Relaxed point defects in Ir2Pt3 (R-3m)

Each is one defect in a periodic cell, named by the atoms that it adds and removes. Nearby atoms may have rearranged, and its site needn't be the most stable one. Unless it was free, the lattice is the bulk crystal's, which may come from another functional.

One interstitial B atom (BIr26Pt39), relaxed in r2SCAN with the lattice free:
66
Lattice="9.6709 2.3929 0 -16.5788 4.7859 0 -27.6313 7.9764 11.3426" pbc="T T T"
Pt -4.139 2.377 0.001
Pt -1.396 2.404 0.003
Pt 1.392 2.402 0.001
Pt 4.146 2.391 -0.001
Pt -11.065 4.786 0.001
Pt -2.743 4.791 0.003
Pt -0.002 4.764 0.003
B -6.906 5.581 1.128
Pt -12.417 3.987 2.35
Pt 1.376 3.972 2.35
Pt -19.35 6.392 2.35
Pt -13.809 6.396 2.349
Pt -11.069 6.375 2.349
Pt -12.421 8.759 2.349
Pt -6.903 3.911 2.381
Pt -9.678 3.974 2.354
Pt -4.128 3.985 2.354
Pt -1.38 3.986 2.352
Pt -16.584 6.393 2.354
Pt -8.355 6.414 2.381
Pt -5.461 6.419 2.381
Ir -17.958 5.588 4.621
Ir -15.203 5.594 4.62
Ir -12.438 5.581 4.613
Ir -9.677 5.569 4.62
Ir -6.906 5.581 4.628
Ir -4.138 5.577 4.621
Ir -24.873 7.972 4.621
Ir -22.089 7.974 4.62
Ir -19.339 7.974 4.615
Ir -16.578 7.975 4.615
Ir -13.812 7.979 4.613
Ir -11.048 7.97 4.613
Ir -17.96 10.366 4.615
Ir -23.478 7.179 6.734
Ir -20.72 7.171 6.737
Ir -17.961 7.176 6.733
Ir -15.192 7.182 6.737
Ir -12.433 7.177 6.736
Ir -9.671 7.17 6.734
Ir -6.908 7.177 6.736
Ir -30.398 9.575 6.734
Ir -27.636 9.571 6.737
Ir -24.866 9.568 6.736
Ir -22.103 9.571 6.736
Ir -19.34 9.571 6.733
Ir -16.576 9.568 6.733
Pt -22.097 6.379 8.997
Pt -29.027 8.779 8.977
Pt -26.24 8.776 8.975
Pt -23.48 8.775 8.991
Pt -20.729 8.777 8.975
Pt -17.959 8.772 8.956
Pt -15.182 8.782 8.977
Pt -35.918 11.148 8.977
Pt -33.157 11.156 8.975
Pt -30.397 11.171 8.997
Pt -27.633 11.159 8.997
Pt -24.866 11.159 8.991
Pt -22.109 11.168 8.991
Pt -27.631 8.053 11.257
Pt -34.535 10.344 11.328
Pt -20.744 10.376 11.328
Pt -35.986 12.72 11.257
Pt -33.087 12.722 11.257
Pt -41.427 12.774 11.328
